Relaxed structures: Pnma Ru2Si(010) on F-43m AlSb(110)

2 cells of Ru2Si(010) on 3 of AlSb(110), with [001] along [1-1-2]; the film is strained by +2.3% and +1.5% in the plane and −2.4% along its normal. The learned potential PET-MAD placed the film on the substrate, for up to three pairs of terminations. DFT then relaxed up to 6 Å on each side of the interface, with the rest of the substrate held and the rest of the film rigid, and the same atoms of each slab alone.

The interface (33 Al, 48 Ru, 33 Sb and 24 Si atoms), relaxed in r2SCAN+rVV10:
138
Lattice="4.3594 6.1652 0 -8.7189 6.1652 0 0 0 48" pbc="T T F"
Sb -2.184 1.735 7.056
Sb -6.543 7.9 7.056
Sb -2.184 7.9 7.056
Al -0.007 0.486 7.866
Al -4.366 6.652 7.866
Al -0.007 6.652 7.866
Al -2.177 3.056 9.383
Al -6.537 9.221 9.383
Al -2.177 9.221 9.383
Sb -4.357 4.606 9.522
Sb 0.002 4.606 9.522
Sb -4.357 10.772 9.522
Sb -2.178 1.57 11.636
Sb -6.538 7.736 11.636
Sb -2.178 7.736 11.636
Al -0.001 0.02 11.681
Al -4.36 6.186 11.681
Al -0.001 6.186 11.681
Al -2.18 3.083 13.839
Al 2.18 3.083 13.839
Sb -4.359 4.624 13.839
Sb 0 4.624 13.839
Al -2.18 9.248 13.839
Sb -4.359 10.789 13.839
Al 0 0 16.018
Sb -2.18 1.541 16.018
Al -4.359 6.165 16.018
Al 0 6.165 16.018
Sb -6.539 7.707 16.018
Sb -2.18 7.707 16.018
Al -2.18 3.083 18.198
Al 2.18 3.083 18.198
Sb -4.359 4.624 18.198
Sb 0 4.624 18.198
Al -2.18 9.248 18.198
Sb -4.359 10.789 18.198
Al 0 0 20.378
Sb -2.18 1.541 20.378
Al -4.359 6.165 20.378
Al 0 6.165 20.378
Sb -6.539 7.707 20.378
Sb -2.18 7.707 20.378
Al -2.18 3.083 22.558
Al 2.18 3.083 22.558
Sb -4.359 4.624 22.558
Sb 0 4.624 22.558
Al -2.18 9.248 22.558
Sb -4.359 10.789 22.558
Al -0.002 0.022 24.726
Al -4.356 6.137 24.749
Al -0.007 6.155 24.744
Sb -6.516 7.669 24.696
Sb -2.187 7.678 24.718
Sb 2.162 7.7 24.711
Al -2.253 3.123 26.834
Al -6.474 9.296 26.764
Al -2.203 9.254 26.848
Sb -0.003 4.57 26.897
Sb -4.336 10.871 26.917
Sb -4.423 4.683 26.982
Sb 1.725 7.836 29.052
Sb -2.165 8.06 29.269
Al 0.711 5.279 29.358
Sb -6.329 8.516 29.364
Al -4.969 5.499 29.514
Al -4.314 11.585 29.539
Ru -6.83 6.28 30.939
Ru -0.156 7.371 30.867
Ru 2.389 6.193 31.034
Ru -2.862 6.316 31.03
Ru -1.756 9.837 31.105
Si -0.03 1.426 31.247
Ru -1.997 2.865 31.225
Ru 1.014 3.569 31.154
Ru -4.829 9.882 31.22
Si -3.872 4.205 31.272
Si -0.815 5.036 31.301
Si -4.845 7.509 31.34
Ru -4.755 5.658 33.027
Si 2.584 4.321 33.059
Ru 0.559 5.598 33.129
Ru 4.343 6.156 33.139
Si -1.571 7.124 33.088
Si 2.079 7.573 33.122
Ru -6.439 7.919 33.143
Ru -3.575 8.392 33.121
Ru 0.067 8.947 33.116
Si -2.673 10.665 33.109
Ru -2.181 4.724 33.244
Ru -0.247 2.819 33.341
Si 0.323 1.363 35.13
Ru -2.388 2.792 35.138
Ru 1.516 3.634 35.114
Si -4.269 4.42 35.061
Si -0.704 4.732 35.115
Ru -6.64 5.858 35.07
Ru 2.401 6.205 35.146
Ru -2.903 6.592 35.103
Si -5.017 7.854 35.066
Ru -2.002 9.214 35.116
Ru -4.504 10.326 35.056
Ru -0.137 7.244 35.193
Ru -0.313 2.728 37.088
Ru -4.298 3.049 37.061
Si 2.779 4.185 37.07
Ru -2.149 4.754 37.083
Ru 0.581 5.324 37.062
Ru -4.672 5.811 37.088
Ru -8.657 6.132 37.061
Si -1.58 7.267 37.07
Si 1.871 7.519 37.071
Ru -6.508 7.837 37.083
Ru -3.778 8.407 37.062
Si -2.488 10.602 37.071
Ru 2.376 6.123 38.966
Ru -0.092 7.255 38.967
Ru -1.983 9.205 38.966
Ru -4.451 10.338 38.967
Si 0.185 1.291 39.053
Ru -2.311 2.789 39.055
Ru 1.491 3.539 39.055
Si -4.175 4.373 39.053
Si -0.625 4.766 39.052
Ru -6.671 5.872 39.055
Ru -2.868 6.622 39.055
Si -4.984 7.849 39.052
Ru -0.292 2.737 40.858
Ru -2.148 4.736 40.856
Ru -4.652 5.82 40.858
Ru -6.507 7.818 40.856
Si 2.814 4.04 40.972
Ru 0.636 5.478 40.981
Si -1.545 7.122 40.972
Si 2.018 7.54 40.971
Ru -3.724 8.56 40.981
Ru -0.066 9.114 40.981
Si -2.341 10.623 40.971
Ru -4.426 12.196 40.981

The strained slab of Pnma Ru2Si(010) alone (48 Ru and 24 Si atoms), relaxed in r2SCAN+rVV10:
72
Lattice="4.3594 6.1652 0 -8.7189 6.1652 0 0 0 23.04" pbc="T T F"
Si 0.046 1.348 6.612
Ru -2.238 2.863 6.618
Ru 1.434 3.433 6.618
Si -4.314 4.43 6.612
Si -0.735 4.869 6.612
Ru -6.597 5.946 6.618
Ru -2.925 6.515 6.618
Si -5.095 7.952 6.612
Ru 2.323 6.178 6.734
Ru -0.17 7.278 6.733
Ru -2.037 9.26 6.734
Ru -4.529 10.361 6.733
Ru 0.564 5.346 8.543
Ru -3.795 8.428 8.543
Ru 0.028 9.213 8.544
Ru -4.331 12.295 8.544
Ru -0.306 2.767 8.617
Si 2.697 4.147 8.557
Ru -2.19 4.726 8.618
Ru -4.665 5.85 8.618
Si -1.662 7.23 8.557
Si 1.868 7.6 8.557
Ru -6.55 7.809 8.618
Si -2.491 10.683 8.557
Si 0.155 1.394 10.534
Ru -2.357 2.786 10.542
Ru 1.467 3.572 10.542
Si -4.204 4.477 10.534
Si -0.74 4.751 10.534
Ru -6.717 5.869 10.542
Ru 2.354 6.18 10.524
Ru -2.892 6.654 10.542
Ru -0.161 7.247 10.524
Si -5.099 7.833 10.534
Ru -2.005 9.263 10.524
Ru -4.521 10.329 10.524
Ru -0.338 2.739 12.512
Ru -4.323 3.06 12.484
Si 2.753 4.195 12.493
Ru -2.174 4.765 12.506
Ru 0.556 5.335 12.486
Ru -4.698 5.822 12.512
Ru -8.682 6.142 12.484
Si -1.606 7.278 12.493
Si 1.846 7.53 12.495
Ru -6.534 7.848 12.506
Ru -3.804 8.417 12.486
Si -2.514 10.613 12.495
Ru 2.351 6.133 14.389
Ru -0.117 7.266 14.39
Ru -2.009 9.216 14.389
Ru -4.477 10.349 14.39
Si 0.159 1.302 14.477
Ru -2.337 2.8 14.479
Ru 1.466 3.55 14.479
Si -4.2 4.384 14.477
Si -0.65 4.777 14.475
Ru -6.696 5.883 14.479
Ru -2.894 6.632 14.479
Si -5.01 7.86 14.475
Ru -0.318 2.748 16.282
Ru -2.173 4.746 16.28
Ru -4.678 5.831 16.282
Ru -6.533 7.829 16.28
Si 2.788 4.05 16.395
Ru 0.61 5.488 16.404
Ru 4.268 6.042 16.405
Si -1.571 7.133 16.395
Si 1.993 7.551 16.395
Ru -3.749 8.571 16.404
Ru -0.092 9.124 16.405
Si -2.367 10.633 16.395
